Relaxed surfaces of Sr3Nb2O7 (I4/mmm)

Miller indices refer to the conventional cell with roughly a = 4.1 Å, c = 20.9 Å. A slab's termination, or an adsorbate's site, needn't be the most stable one. Unless it was free, the lattice is the bulk crystal's, which may come from another functional.

A (001) slab with Cl added as an adsorbate (ClNb4O14Sr6), relaxed in RPBE with the first 14 atoms held:
25
Lattice="4.0802 4.0802 0 -4.0802 4.0802 0 0 0 23.7018" pbc="T T F"
O 0 0 6.497
O 0 4.08 6.497
Sr -2.04 2.04 6.715
Sr 2.04 2.04 6.715
Nb 0 0 8.518
O 0 2.04 8.544
O -2.04 4.08 8.544
Nb 0 4.08 8.518
O 2.04 4.08 8.544
O 0 6.12 8.544
O 0 0 10.601
Sr -2.04 2.04 10.601
Sr 2.04 2.04 10.601
O 0 4.08 10.601
O -0.205 6.12 12.362
O -2.026 3.862 12.642
O 2.054 4.298 12.642
Nb 0.008 4.121 12.7
Nb 0.008 8.12 12.7
O 0.219 2.04 12.811
O -0.007 4.496 14.579
O -0.007 7.745 14.579
Sr -1.984 6.12 14.8
Sr 2.031 6.12 14.768
Cl 0.008 2.04 16.81

A (001) slab with Cl added as an adsorbate (ClNb4O14Sr6), relaxed in RPBE with the first 14 atoms held:
25
Lattice="4.0802 4.0802 0 -4.0802 4.0802 0 0 0 23.7018" pbc="T T F"
O 0 0 6.497
O 0 4.08 6.497
Sr -2.04 2.04 6.715
Sr 2.04 2.04 6.715
Nb 0 0 8.518
O 0 2.04 8.544
O -2.04 4.08 8.544
Nb 0 4.08 8.518
O 2.04 4.08 8.544
O 0 6.12 8.544
O 0 0 10.601
Sr -2.04 2.04 10.601
Sr 2.04 2.04 10.601
O 0 4.08 10.601
O 2.039 4.087 12.451
O 0.007 6.119 12.451
Nb 0.033 4.113 12.702
Nb 4.06 4.06 12.696
O -0.001 2.046 12.776
O -2.034 4.079 12.776
O 3.816 3.816 14.563
O 0.247 4.327 14.622
Sr 2.073 2.073 14.726
Sr 2.035 6.115 14.888
Cl 1.065 1.065 17.045
